Relaxed structures from a DFT study of interstitial H in GaAlAs2 (P-4m2)

They can include metastable forms and reference structures, such as a clean host or a free molecule. Learned potentials proposed many of the starting structures, and made any amorphous part.

A periodic cell (Al12As24Ga12H, net moment 1 μB), relaxed in HSE06:
49
Lattice="-4.0142 -8.0284 -5.6691 4.0142 -8.0284 5.6691 -8.0284 4.0142 5.6691" pbc="T T T"
Al -2.023 -5.981 -2.857
Al -6.032 -5.991 -2.838
As -6.067 -3.943 -1.496
As -1.947 -3.927 -1.529
As -2.012 -12.007 -1.444
As -6.046 -8.003 -1.44
As -2.023 -7.986 -1.449
Ga -3.996 -3.676 -0.241
Ga -0.037 -12.036 0.028
Ga -4.038 -8.116 -0.046
Ga -8.042 -8.004 -0.007
Ga -8.028 -3.971 -0.011
H -3.967 -5.038 0.753
As -0.025 -14.045 1.425
As -4.038 -10.065 1.396
As -0.011 -9.991 1.393
As -8.035 -5.991 1.401
As -0.014 -5.992 1.396
As -8.039 -1.973 1.411
As 0.002 -1.966 1.393
As -4.007 -1.913 1.421
As -4.039 -6.465 1.721
Al -6.036 -10.013 2.821
Al -2.029 -9.977 2.786
Al -10.04 -5.985 2.815
Al -6.03 -1.977 2.811
Al -1.994 -1.976 2.81
Al -6.105 -6.053 2.908
Al -1.957 -6.054 2.894
As -6.021 -12.018 4.231
As 1.996 -7.983 4.22
As -6.021 -3.985 4.218
As -2.002 -3.988 4.202
As -6.028 0.025 4.226
As -6.072 -8.049 4.289
As -1.986 -8.04 4.284
Ga -8.037 -12.009 5.638
Ga -8.037 -3.979 5.639
Ga -4.001 -3.974 5.627
Ga -0.003 -4.015 5.647
Ga -4.026 -7.995 5.661
Ga 0.014 -7.975 5.682
Ga -8.033 0.041 5.652
As -3.997 -5.968 7.046
As -0.001 -5.983 7.081
As -4.024 -1.982 7.068
Al -6.004 -5.941 8.434
Al -2.01 -5.993 8.488
Al -6.029 -1.964 8.481

A periodic cell (Al12As24Ga12H, charge -1), relaxed in HSE06:
49
Lattice="-4.0142 -8.0284 -5.6691 4.0142 -8.0284 5.6691 -8.0284 4.0142 5.6691" pbc="T T T"
Al -2.421 -6.008 -2.674
Al -5.612 -6.012 -2.642
H -4.031 -6.007 -1.746
As -2.061 -12.031 -1.481
As -6.033 -8.087 -1.404
As -2.026 -8.079 -1.428
As -6.058 -3.954 -1.382
As -2.028 -3.939 -1.425
Ga -4.025 -8.069 0
Ga -4.031 -3.96 -0.006
Ga -0.021 -3.997 -0.02
Ga -8.072 -3.944 0.044
As -0.017 -14.041 1.166
As -4.013 -10.059 1.438
As -0.019 -10.055 1.385
As -8.039 -6.014 1.395
As -4.012 -6.014 1.377
As -0.031 -6.021 1.395
As -0.039 -1.982 1.389
As -8.214 -1.996 1.539
As -4.054 -1.986 1.454
Al -6.029 -10.045 2.825
Al -2.007 -10.022 2.849
Al -10.064 -6.018 2.787
Al -6.011 -6.007 2.792
Al -2.034 -6.033 2.836
Al 1.981 -6.022 2.804
Al -6.107 -1.997 2.806
Al -2.031 -2.025 2.839
As -6.015 -12.071 4.204
As -5.997 -8.009 4.194
As 1.943 -8.037 4.191
As -6.034 -4.009 4.22
As -6.045 0.005 4.224
As -2.012 -8.024 4.272
As -1.989 -4.031 4.251
Ga -8.045 -7.987 5.538
Ga -8.042 -4.024 5.646
Ga -4.019 -4.021 5.644
Ga -4.037 -0.001 5.649
Ga -4.034 -8.08 5.707
Ga -0.002 -7.98 5.725
Ga 0.01 -4.076 5.727
As -3.99 -6.024 7.071
As -4.028 -2.012 7.075
As 0.175 -6.031 7.203
Al -1.936 -6.033 8.446
Al -6.026 -6.011 8.451
Ga -4.044 -4.047 11.215

A periodic cell (Al12As24Ga12H, net moment 1 μB), relaxed in HSE06:
49
Lattice="-4.0142 -8.0284 -5.6691 4.0142 -8.0284 5.6691 -8.0284 4.0142 5.6691" pbc="T T T"
Al -2.025 -10.027 -2.848
Al -5.938 -6.016 -2.769
Al -2.092 -6.017 -2.804
H -4.089 -6.001 -2.152
As -2.04 -12.034 -1.447
As -6.041 -8.051 -1.405
As -2.03 -8.039 -1.423
As -6.049 -3.985 -1.399
As -2.033 -3.995 -1.423
Ga -4.017 -12.054 0.03
Ga -4.032 -8.035 0.01
Ga -0.02 -8.023 -0.002
Ga -8.056 -3.999 0.024
Ga -4.034 -3.997 0.008
Ga -0.024 -4.016 -0.002
As 0 -14.045 1.305
As -4.021 -10.036 1.436
As -0.016 -10.03 1.422
As -8.04 -6.023 1.423
As -4.022 -6.017 1.417
As -0.024 -6.02 1.419
As -4.04 -2.002 1.44
As -0.031 -2.017 1.427
As -8.067 -2.002 1.451
Al -6.036 -10.032 2.836
Al -6.026 -6.013 2.829
Al -2.025 -6.023 2.847
Al 1.986 -6.02 2.828
Al -6.049 -2.008 2.848
Al -2.017 -10.024 2.85
Al -2.034 -2.015 2.851
As -6.033 -12.04 4.24
As -6.025 -8.02 4.236
As 1.978 -8.033 4.223
As -2.015 -8.024 4.268
As -6.038 -4.018 4.251
As -2.006 -4.021 4.259
As -6.04 -0.001 4.252
Ga -8.051 -7.969 5.617
Ga -4.029 -8.033 5.687
Ga -0.003 -8.02 5.694
Ga -4.024 -4.012 5.668
Ga -4.035 -0.003 5.677
As -4.006 -6.014 7.091
As 0.036 -6.025 7.127
As -4.031 -2.011 7.097
Al -6.025 -6.023 8.488
Al -1.994 -6.024 8.508
Ga -4.04 -4.074 11.293

A periodic cell (Al12As24Ga12H, charge +1), relaxed in DD-RSH-CAM:
49
Lattice="-4.0142 -8.0284 -5.6691 4.0142 -8.0284 5.6691 -8.0284 4.0142 5.6691" pbc="T T T"
Al -6.013 -6.011 -2.859
Al -2.028 -6.01 -2.859
As -6.078 -3.97 -1.491
As -1.932 -3.972 -1.496
As -2.008 -12.012 -1.446
As -6.043 -8.003 -1.446
As -2.005 -8 -1.442
Ga -3.996 -3.544 -0.331
Ga -4.028 -8.122 -0.062
Ga -0.026 -12.025 0.008
Ga -8.045 -3.975 0.015
H -4.238 -5.111 0.678
As -0.01 -14.034 1.412
As -4.036 -10.058 1.413
As 0.004 -10.006 1.411
As -8.032 -6.001 1.406
As 0.012 -5.995 1.407
As -8.039 -1.973 1.422
As 0.013 -1.966 1.409
As -4.014 -1.927 1.452
As -4.033 -6.304 1.618
Al -6.036 -10.027 2.83
Al -2.02 -9.98 2.781
Al -10.031 -5.992 2.823
Al -6.051 -1.992 2.833
Al -1.975 -1.976 2.818
Al -6.116 -6.04 2.913
Al -1.929 -5.989 2.877
As -6.016 -12.028 4.23
As -2.01 -8.014 4.239
As 2.006 -7.998 4.221
As -6.019 -3.993 4.232
As -2.01 -3.969 4.228
As -6.019 0.017 4.225
As -6.045 -8.049 4.269
Ga -8.028 -12.015 5.645
Ga 0.005 -4.012 5.647
Ga -4.02 -7.998 5.666
Ga 0.008 -7.966 5.656
Ga -8.029 -3.988 5.659
Ga -4.011 -3.983 5.657
Ga -8 0.04 5.681
Ga -4.023 0.012 5.666
As -3.99 -5.988 7.069
As -0.001 -5.99 7.092
As -4.017 -1.987 7.085
Al -5.995 -5.96 8.452
Al -2.004 -6.002 8.499
Al -6.015 -1.975 8.495

A periodic cell (Al12As24Ga12H, net moment 1 μB), relaxed in DD-RSH-CAM:
49
Lattice="-4.0142 -8.0284 -5.6691 4.0142 -8.0284 5.6691 -8.0284 4.0142 5.6691" pbc="T T T"
Al -6.034 -5.993 -2.838
As -2.023 -7.985 -1.457
As -6.069 -3.946 -1.501
As -1.944 -3.93 -1.533
As -2.008 -12.006 -1.449
As -6.047 -8.003 -1.446
Ga -3.996 -3.678 -0.242
Ga -0.036 -12.037 0.031
Ga -4.037 -8.114 -0.049
Ga -8.043 -8.003 -0.009
Ga -8.028 -3.973 -0.008
H -3.962 -5.049 0.764
As -0.026 -14.048 1.433
As -4.038 -10.063 1.403
As -0.012 -9.988 1.396
As -8.037 -5.993 1.408
As -0.013 -5.994 1.403
As -8.04 -1.97 1.412
As 0.002 -1.963 1.395
As -4.008 -1.92 1.432
As -4.042 -6.46 1.722
Al -6.037 -10.012 2.822
Al -2.028 -9.977 2.787
Al -10.042 -5.985 2.815
Al -10.05 -1.967 2.81
Al -6.033 -1.977 2.812
Al -1.991 -1.975 2.81
Al -1.958 -6.051 2.893
Al -6.106 -6.049 2.908
As -6.019 -12.018 4.226
As 1.993 -7.983 4.213
As -6.019 -3.983 4.214
As -2.003 -3.986 4.197
As -6.031 0.025 4.22
As -6.074 -8.047 4.283
As -1.985 -8.038 4.278
Ga -8.037 -12.007 5.635
Ga -8.038 -3.977 5.637
Ga -4 -3.975 5.629
Ga -0.003 -4.012 5.645
Ga -4.027 -7.992 5.658
Ga 0.014 -7.981 5.684
Ga -8.032 0.038 5.654
As -3.996 -5.969 7.054
As -0.002 -5.983 7.083
As -4.024 -1.981 7.072
Al -6.005 -5.942 8.435
Al -2.009 -5.992 8.489
Al -6.027 -1.963 8.481

A periodic cell (Al12As24Ga12H, charge -1), relaxed in DD-RSH-CAM:
49
Lattice="-4.0142 -8.0284 -5.6691 4.0142 -8.0284 5.6691 -8.0284 4.0142 5.6691" pbc="T T T"
Al -2.424 -6.008 -2.672
Al -5.609 -6.012 -2.639
H -4.031 -6.007 -1.742
As -2.063 -12.031 -1.486
As -6.033 -8.089 -1.411
As -2.025 -8.08 -1.435
As -6.061 -3.953 -1.388
As -2.027 -3.937 -1.432
Ga -4.024 -8.068 -0.003
Ga -4.032 -3.962 -0.009
Ga -0.022 -3.998 -0.021
Ga -8.073 -3.942 0.046
As -0.017 -14.04 1.169
As -4.013 -10.058 1.443
As -0.019 -10.054 1.391
As -8.038 -6.014 1.4
As -4.011 -6.013 1.381
As -0.033 -6.022 1.401
As -0.041 -1.983 1.394
As -8.22 -1.996 1.549
As -4.056 -1.989 1.459
Al -6.03 -10.045 2.825
Al -2.007 -10.02 2.849
Al -10.064 -6.019 2.785
Al -6.01 -6.007 2.791
Al -2.035 -6.033 2.838
Al 1.981 -6.022 2.804
Al -6.11 -1.997 2.805
Al -2.033 -2.027 2.838
As -6.015 -12.071 4.198
As -5.996 -8.009 4.189
As 1.941 -8.036 4.185
As -6.033 -4.009 4.214
As -1.987 -4.032 4.247
As -6.046 0.005 4.217
As -2.012 -8.023 4.27
Ga -8.045 -7.984 5.537
Ga -8.041 -4.022 5.645
Ga -4.018 -4.021 5.644
Ga -4.038 -0.001 5.648
Ga -4.034 -8.082 5.709
Ga -0.001 -7.98 5.728
Ga 0.011 -4.077 5.73
As -3.987 -6.024 7.076
As -4.028 -2.012 7.08
As 0.183 -6.031 7.213
Al -6.025 -6.01 8.449
Al -1.932 -6.033 8.445
Ga -4.045 -4.05 11.214

A periodic cell (Al12As24Ga12H, net moment 1 μB), relaxed in DD-RSH-CAM:
49
Lattice="-4.0142 -8.0284 -5.6691 4.0142 -8.0284 5.6691 -8.0284 4.0142 5.6691" pbc="T T T"
Al -2.028 -10.028 -2.849
Al -5.938 -6.016 -2.771
Al -2.091 -6.017 -2.806
H -4.089 -6.004 -2.138
As -2.039 -12.034 -1.452
As -6.039 -8.05 -1.411
As -2.032 -8.039 -1.43
As -6.05 -3.985 -1.406
As -2.031 -3.995 -1.43
Ga -4.017 -12.052 0.028
Ga -4.031 -8.037 0.011
Ga -0.02 -8.021 -0.004
Ga -8.054 -4.002 0.026
Ga -4.034 -3.996 0.005
Ga -0.024 -4.019 -0.001
As 0 -14.046 1.312
As -4.022 -10.037 1.444
As -0.016 -10.027 1.424
As -8.039 -6.025 1.431
As -4.021 -6.015 1.419
As -0.025 -6.022 1.428
As -4.04 -2.005 1.448
As -0.032 -2.015 1.429
As -8.068 -2.001 1.453
Al -6.038 -10.032 2.836
Al -2.016 -10.023 2.849
Al -6.023 -6.013 2.829
Al -2.027 -6.024 2.848
Al 1.989 -6.02 2.828
Al -6.051 -2.008 2.848
Al -2.032 -2.015 2.851
As -6.03 -12.041 4.236
As -6.026 -8.02 4.23
As 1.975 -8.033 4.217
As -6.036 -4.018 4.246
As -6.042 0 4.246
As -2.013 -8.024 4.263
As -2.008 -4.021 4.253
Ga -8.051 -7.97 5.617
Ga -4.029 -8.032 5.686
Ga -0.002 -8.022 5.697
Ga -4.024 -4.014 5.67
Ga -4.036 -0.001 5.674
As -4.006 -6.016 7.1
As 0.038 -6.023 7.13
As -4.031 -2.008 7.099
Al -6.027 -6.023 8.487
Al -1.991 -6.024 8.508
Ga -4.041 -4.072 11.291
